Relaxed point defects in Ta3O6N (Cm)

Each is one defect in a periodic cell, named by the atoms that it adds and removes. Nearby atoms may have rearranged, and its site needn't be the most stable one. Unless it was free, the lattice is the bulk crystal's, which may come from another functional.

F in place of one O atom (FN24O143Ta72, charge +1), loosely relaxed in r2SCAN:
240
Lattice="5.9618 -7.7093 -10.3267 5.9618 7.7093 -10.3267 14.7617 0 10.3261" pbc="T T T"
O 11.813 0.001 -18.754
Ta 11.839 0.001 -16.801
O 14.075 0.001 -16.831
O 10.011 0.003 -16.683
O 14.613 -1.927 -14.881
O 14.613 1.927 -14.881
O 12.014 0.001 -14.838
Ta 11.856 -3.852 -12.999
Ta 7.978 -3.836 -12.958
Ta 14.545 -1.928 -13.016
Ta 7.98 0.001 -12.961
Ta 11.856 0 -12.993
Ta 14.545 1.928 -13.016
Ta 7.978 3.837 -12.958
Ta 11.856 3.853 -12.999
O 14.128 0 -12.935
O 10.027 -3.851 -12.818
O 10.027 0.001 -12.817
O 10.027 3.852 -12.818
N 12.397 -1.926 -12.56
N 22.762 0.001 -12.562
N 12.396 1.927 -12.56
O 8.194 -1.922 -12.481
N 16.405 -1.928 -12.485
O 18.558 0.001 -12.488
O 8.195 1.923 -12.48
N 16.405 1.929 -12.485
O 14.41 -1.929 -10.755
O 24.77 0.001 -10.753
O 14.41 1.929 -10.755
O 12.314 -3.856 -10.742
N 18.426 -1.926 -10.658
O 12.317 0.001 -10.741
N 18.426 1.928 -10.658
O 12.314 3.857 -10.742
N 8.067 -3.847 -10.644
N 8.059 0.001 -10.65
N 8.067 3.849 -10.644
O 10.452 -5.773 -10.366
O 10.456 -1.923 -10.358
O 20.816 0.001 -10.364
O 10.456 1.924 -10.358
O 10.452 5.774 -10.366
O 6.323 -5.788 -10.319
Ta 8.608 -5.746 -10.278
Ta 5.959 -3.852 -10.326
O 6.309 -1.928 -10.311
Ta 8.61 -1.919 -10.286
Ta 12.423 -1.927 -10.321
Ta 16.329 -1.926 -10.337
Ta 5.965 0.002 -10.328
O 16.679 0.001 -10.316
Ta 18.962 0.001 -10.3
Ta 22.768 0.002 -10.321
Ta 26.655 0.002 -10.314
O 6.309 1.93 -10.312
Ta 8.61 1.92 -10.286
Ta 12.423 1.929 -10.321
Ta 16.329 1.93 -10.337
Ta 8.608 5.748 -10.278
O 6.324 5.79 -10.319
O 8.423 -5.797 -8.451
O 12.621 -5.784 -8.492
O 18.791 -3.854 -8.459
O 8.423 -1.923 -8.452
O 12.626 -1.927 -8.489
O 18.787 0.001 -8.461
O 22.987 0.003 -8.489
O 8.423 1.924 -8.452
O 12.626 1.929 -8.489
O 18.791 3.855 -8.459
O 8.423 5.798 -8.451
O 12.621 5.786 -8.492
O 5.846 -3.864 -8.425
O 16.208 -1.927 -8.432
O 5.821 0.001 -8.424
O 16.208 1.929 -8.432
O 5.845 3.865 -8.425
O 10.456 -5.78 -6.636
O 20.821 -3.866 -6.642
O 10.457 -1.926 -6.638
O 20.822 0.002 -6.647
O 10.457 1.927 -6.638
O 20.821 3.87 -6.643
O 10.456 5.781 -6.636
O 6.395 -5.783 -6.465
Ta 8.633 -5.781 -6.49
Ta 12.443 -5.781 -6.478
Ta 16.24 -5.782 -6.495
Ta 5.877 -3.853 -6.486
O 8.115 -3.855 -6.512
O 12.422 -3.855 -6.488
O 16.763 -3.856 -6.471
Ta 18.993 -3.855 -6.51
O 6.395 -1.927 -6.469
Ta 8.634 -1.927 -6.501
Ta 12.443 -1.927 -6.477
Ta 16.239 -1.927 -6.502
O 18.481 -1.927 -6.515
O 22.787 -1.931 -6.474
Ta 5.879 0.001 -6.487
O 8.111 0.001 -6.511
O 12.423 0.001 -6.486
O 16.762 0.001 -6.469
Ta 18.993 0 -6.514
Ta 22.801 0.009 -6.48
O 6.395 1.929 -6.469
Ta 8.634 1.927 -6.501
Ta 12.442 1.928 -6.478
Ta 16.239 1.929 -6.502
O 18.481 1.928 -6.515
O 22.786 1.939 -6.474
Ta 5.877 3.856 -6.486
O 8.115 3.856 -6.512
O 12.422 3.856 -6.488
O 16.763 3.858 -6.471
Ta 18.993 3.856 -6.51
O 6.395 5.785 -6.465
Ta 8.633 5.782 -6.49
Ta 12.443 5.782 -6.478
Ta 16.24 5.785 -6.495
O 14.414 -5.785 -6.352
O 4.048 -3.842 -6.354
O 14.414 -1.927 -6.351
O 14.414 1.929 -6.35
O 4.048 3.846 -6.353
O 14.414 5.787 -6.352
O 4.045 0.001 -6.319
O 19.02 -3.854 -4.562
O 8.653 -1.928 -4.559
O 19.024 0.001 -4.566
O 8.653 1.929 -4.559
O 19.02 3.855 -4.562
O 12.295 -5.781 -4.479
O 16.419 -5.783 -4.518
O 6.052 -3.857 -4.515
O 22.652 -3.833 -4.471
O 12.294 -1.928 -4.478
O 16.424 -1.933 -4.525
O 6.078 0 -4.522
O 22.658 0.003 -4.48
O 12.294 1.929 -4.478
O 16.424 1.935 -4.525
O 22.652 3.836 -4.471
O 6.053 3.858 -4.515
O 12.295 5.782 -4.479
O 16.419 5.785 -4.518
Ta 16.255 -5.78 -2.679
Ta 18.95 -3.853 -2.702
Ta 8.586 -1.927 -2.696
Ta 16.255 -1.942 -2.691
Ta 5.904 0 -2.684
Ta 18.959 0 -2.708
Ta 8.586 1.927 -2.696
Ta 16.255 1.944 -2.691
Ta 18.95 3.853 -2.702
Ta 16.255 5.782 -2.679
Ta 12.374 -5.781 -2.634
O 18.531 -5.78 -2.61
O 8.167 -3.853 -2.609
Ta 12.373 -1.927 -2.634
O 18.528 -1.925 -2.613
O 4.064 0 -2.572
O 8.169 0 -2.611
Ta 12.373 1.928 -2.634
O 18.528 1.926 -2.613
O 8.167 3.854 -2.609
Ta 12.374 5.782 -2.634
O 18.531 5.782 -2.61
O 14.429 -5.782 -2.496
O 14.431 -1.932 -2.503
O 14.431 1.934 -2.503
O 14.429 5.784 -2.496
Ta 2.02 0.001 -2.442
O 12.597 -3.853 -2.16
N 16.797 -3.857 -2.24
N 20.806 -3.855 -2.152
O 2.239 -1.938 -2.163
N 6.434 -1.927 -2.239
N 10.444 -1.925 -2.157
O 12.601 0.001 -2.16
N 16.79 0.001 -2.238
N 20.808 0.001 -2.16
O 2.239 1.939 -2.162
N 6.434 1.928 -2.239
N 10.444 1.926 -2.157
O 12.597 3.855 -2.16
N 16.798 3.859 -2.24
N 20.806 3.857 -2.152
O 16.718 -5.781 -0.409
O 18.808 -3.856 -0.425
O 8.447 -1.922 -0.427
O 16.711 -1.932 -0.433
N 2.116 0.001 -0.373
O 6.337 0.001 -0.423
O 18.812 0.001 -0.439
O 8.447 1.923 -0.427
O 16.711 1.935 -0.434
O 18.808 3.858 -0.426
O 16.718 5.783 -0.41
N 12.465 -1.927 -0.33
N 12.465 1.929 -0.33
Ta 16.809 0.002 -0.098
O 10.717 -3.853 0.013
Ta 13.005 -3.855 0.029
O 14.857 -3.857 -0.04
Ta 16.817 -3.857 0.003
Ta 6.465 -1.926 0.002
Ta 10.367 -1.926 -0.006
O 10.723 0.001 0.016
Ta 13 0.001 0.027
O 14.856 0.001 -0.044
Ta 6.466 1.928 0.002
Ta 10.367 1.929 -0.006
O 10.717 3.854 0.013
Ta 13.005 3.857 0.029
O 14.857 3.858 -0.041
Ta 16.818 3.86 0.003
Ta 20.721 3.855 0
O 17.016 -3.814 1.842
O 17.055 0.003 1.788
O 17.017 3.82 1.841
O 10.247 -1.924 1.899
O 12.847 0.001 1.87
O 10.247 1.925 1.899
O 14.876 0.001 3.705
Ta 16.866 0.008 3.669
O 12.521 -1.925 3.814
O 6.456 0.001 3.839
Ta 13.041 0 3.818
O 12.521 1.926 3.814
Ta 16.839 -3.841 3.851
O 16.824 -1.901 3.927
O 10.811 0.001 3.859
O 16.825 1.908 3.924
Ta 16.84 3.859 3.851
O 13.055 0.001 5.766
F 16.696 0.004 5.878
Ta 12.967 0 7.623
N 14.843 0.001 8.148

F in place of one O atom (FN9O53Ta27, charge +1), loosely relaxed in HSE06:
90
Lattice="0 11.564 0 -10.3618 5.782 0.0003 -5.9618 0 10.3267" pbc="T T T"
Ta -3.921 3.858 0.003
O -9.991 7.7 0.019
Ta -3.92 7.707 0.004
O -9.999 11.564 0.026
Ta -7.742 11.562 0.049
Ta -0.037 11.567 0.018
O -9.992 15.429 0.019
Ta -7.724 7.741 0.064
Ta -7.725 15.385 0.065
O -3.74 3.832 1.839
O -3.74 7.736 1.84
O -3.692 11.568 1.785
O -7.882 3.869 1.885
O -10.481 5.782 1.898
O -7.881 7.691 1.885
O -10.469 9.628 1.896
O -7.868 11.563 1.883
O -10.468 13.499 1.895
O -5.865 3.844 3.71
O -5.865 7.726 3.711
O -5.847 11.567 3.721
Ta -3.857 11.574 3.663
Ta -7.685 3.848 3.848
Ta -10.439 5.783 3.85
O -8.206 5.779 3.83
Ta -7.685 7.705 3.847
Ta -10.445 9.639 3.827
O -8.2 9.634 3.823
Ta -7.677 11.559 3.83
Ta -10.445 13.491 3.826
O -8.201 13.488 3.823
O -3.892 1.905 3.923
Ta -3.881 3.862 3.855
O -3.9 5.783 3.879
O -9.919 7.708 3.86
Ta -3.881 7.723 3.855
O -12.271 9.628 3.942
O -3.892 9.662 3.926
O -9.915 11.563 3.858
O -12.272 13.488 3.94
O -9.92 15.419 3.861
O -12.271 5.776 3.971
O -7.67 3.853 5.784
O -10.264 5.782 5.807
O -7.67 7.705 5.784
O -10.29 9.632 5.803
O -7.673 11.561 5.773
O -10.292 13.494 5.803
O -4.022 3.866 5.865
O -4.021 7.698 5.864
F -4.018 11.567 5.89
Ta -7.739 3.85 7.641
Ta -10.431 5.781 7.642
Ta -7.738 7.703 7.641
Ta -10.44 9.613 7.636
Ta -7.746 11.559 7.624
Ta -10.44 13.514 7.636
O -8.164 5.779 7.72
Ta -14.31 9.644 7.698
O -8.175 9.637 7.712
Ta -14.31 13.48 7.698
O -8.177 13.485 7.712
O -12.263 5.78 7.758
O -12.258 9.629 7.832
O -12.259 13.494 7.834
Ta -14.304 5.78 7.892
N -9.893 3.86 8.09
N -9.893 7.703 8.09
N -9.9 11.563 8.096
N -5.884 3.853 8.185
O -14.09 7.715 8.178
N -5.883 7.715 8.185
O -14.091 11.563 8.186
N -5.882 11.567 8.152
O -14.091 15.41 8.176
O -7.886 3.843 9.906
O -9.993 5.781 9.912
O -7.886 7.705 9.906
O -9.99 9.631 9.892
O -7.879 11.559 9.892
O -9.991 13.495 9.891
N -14.211 5.781 9.96
N -14.228 9.638 10.015
N -14.228 13.487 10.014
Ta -9.917 11.565 10.223
O -11.844 3.847 10.285
Ta -5.969 3.855 10.324
O -11.844 7.714 10.285
Ta -5.97 7.714 10.323
O -11.846 11.563 10.292

F in place of one O atom (FN9O53Ta27, atomic moments summing to 0.8 μB), loosely relaxed in HSE06:
90
Lattice="0 11.564 0 -10.3618 5.782 0.0003 -5.9618 0 10.3267" pbc="T T T"
Ta -3.923 3.857 0.002
Ta -0.001 3.853 -0.001
Ta -3.922 7.706 0.002
Ta -0.001 7.713 0
Ta -7.753 11.563 0.049
Ta -0.035 11.565 0.021
Ta -7.732 7.741 0.059
Ta -7.733 15.386 0.06
O -3.739 3.83 1.843
O -3.739 7.735 1.843
O -3.692 11.567 1.789
O -7.892 3.861 1.884
O -10.475 5.783 1.902
O -7.89 7.697 1.884
O -10.458 9.63 1.897
O -7.882 11.562 1.884
O -10.457 13.498 1.897
O -5.864 3.846 3.712
O -5.863 7.726 3.712
O -5.845 11.568 3.72
Ta -3.858 11.572 3.663
Ta -7.691 3.848 3.842
O -8.21 5.779 3.832
Ta -7.691 7.706 3.842
Ta -10.438 9.639 3.83
O -8.203 9.635 3.83
Ta -7.682 11.56 3.829
Ta -10.439 13.491 3.83
O -8.204 13.488 3.831
O -3.889 1.905 3.922
Ta -3.882 3.861 3.854
Ta -10.434 5.783 3.853
O -3.895 5.783 3.875
O -9.922 7.708 3.861
Ta -3.882 7.721 3.854
O -12.269 9.627 3.942
O -3.89 9.662 3.925
O -9.918 11.563 3.86
O -12.269 13.488 3.941
O -9.923 15.419 3.862
O -12.271 5.776 3.972
O -7.679 3.852 5.784
O -10.262 5.784 5.812
O -7.679 7.704 5.784
O -10.286 9.632 5.808
O -7.677 11.561 5.777
O -10.287 13.496 5.807
O -4.015 3.867 5.86
O -4.015 7.697 5.86
F -4.01 11.566 5.892
Ta -7.738 3.85 7.641
Ta -10.425 5.781 7.649
Ta -7.737 7.703 7.64
Ta -10.434 9.613 7.641
Ta -7.744 11.559 7.626
Ta -10.434 13.513 7.641
O -8.162 5.779 7.742
Ta -14.311 9.647 7.7
O -8.172 9.637 7.735
Ta -14.311 13.48 7.7
O -8.173 13.486 7.735
O -12.258 5.781 7.766
O -12.254 9.63 7.83
O -12.254 13.494 7.832
Ta -14.303 5.782 7.904
N -9.895 3.859 8.093
N -9.894 7.703 8.094
N -9.903 11.563 8.098
N -5.879 11.567 8.145
N -5.882 3.854 8.173
O -14.094 7.719 8.162
N -5.881 7.715 8.173
O -14.094 11.564 8.173
O -14.095 15.408 8.16
O -7.883 3.843 9.913
O -9.984 5.78 9.916
O -7.883 7.707 9.913
O -9.983 9.63 9.897
O -7.879 11.559 9.899
O -9.985 13.495 9.897
N -14.212 5.781 9.963
N -14.226 9.638 10.007
N -14.226 13.488 10.006
Ta -9.923 11.564 10.221
O -11.846 3.847 10.288
O -15.967 7.699 10.31
O -11.846 7.715 10.287
O -15.976 11.563 10.315
O -11.85 11.562 10.296
O -15.968 15.428 10.31

One Ta vacancy (N9O54Ta26, net moment 1 μB), relaxed in r2SCAN:
89
Lattice="0 -11.564 0 10.3618 17.346 -0.0003 -5.9618 0 10.3267" pbc="T T T"
O 0.382 -5.782 0.012
Ta 6.432 1.937 0.001
Ta 6.432 9.627 0.001
Ta 2.615 -1.921 0.072
Ta 2.615 1.921 0.072
Ta -0.056 0 0.193
O 6.663 1.926 1.845
O 2.561 5.782 1.815
O 6.663 9.639 1.845
O -0.037 -7.732 1.899
O -0.037 -3.832 1.899
O 2.412 -1.922 1.893
O 2.412 1.922 1.893
O 6.428 5.782 1.891
O -0.019 0 1.995
Ta 2.593 5.782 3.601
O 4.482 1.916 3.666
O 4.482 9.648 3.666
Ta -0.099 -7.726 3.833
O 0.476 -5.782 3.836
Ta -0.099 -3.838 3.833
O 2.144 0 3.831
Ta 6.399 5.782 3.812
Ta 6.465 9.636 3.825
Ta 6.465 13.492 3.825
O -1.916 -7.723 3.936
O 2.17 -3.878 3.899
O -1.916 -3.841 3.936
O 0.417 -1.926 3.914
Ta 2.669 -1.911 3.877
O 0.417 1.926 3.914
Ta 2.669 1.911 3.877
O 2.17 3.878 3.899
O 6.417 3.855 3.89
O 6.417 7.709 3.89
O 6.45 11.564 3.873
O -1.943 0 3.969
Ta -0.122 0 3.963
O 4.383 5.782 4.014
O 0.072 -3.945 5.792
O 0.138 0 5.848
O 2.722 1.877 5.774
O 0.072 3.945 5.792
O 6.359 9.639 5.846
O 2.722 9.687 5.774
O 6.359 13.489 5.846
O 6.424 5.782 5.91
O 3.539 5.782 7.089
Ta 0.042 -3.913 7.641
O 2.132 3.791 7.647
Ta 0.042 3.913 7.641
O 2.132 7.773 7.647
Ta -3.855 -7.741 7.671
Ta -3.855 -3.823 7.671
Ta -3.55 0 7.693
Ta 0.196 0 7.709
O 2.235 0 7.721
Ta 2.66 2.015 7.667
Ta 2.66 9.549 7.667
O -1.861 -3.758 7.826
O -1.727 0 7.822
O -1.861 3.758 7.826
N 4.343 5.782 7.89
O -3.658 -5.782 8.149
O -3.75 -9.674 8.159
O -3.75 -1.89 8.159
N 0.482 -1.928 8.151
N 0.482 1.928 8.151
N 0.238 5.782 8.232
N 4.543 9.591 8.187
N 4.543 13.537 8.187
N -3.929 0 9.914
O 0.426 0 9.938
O 2.509 9.649 9.918
O 2.509 13.479 9.918
N -3.823 -7.725 10.014
N -3.823 -3.839 10.014
O 0.408 3.843 9.978
O 0.408 7.721 9.978
Ta -3.272 -5.782 10.194
O 2.501 5.782 10.167
O -5.633 -9.666 10.299
O -5.633 -1.898 10.299
O -1.494 -1.873 10.321
O -1.494 1.873 10.321
O -1.481 5.782 10.301
Ta 0.552 5.782 10.269
Ta 4.415 9.645 10.293
Ta 4.415 13.483 10.293
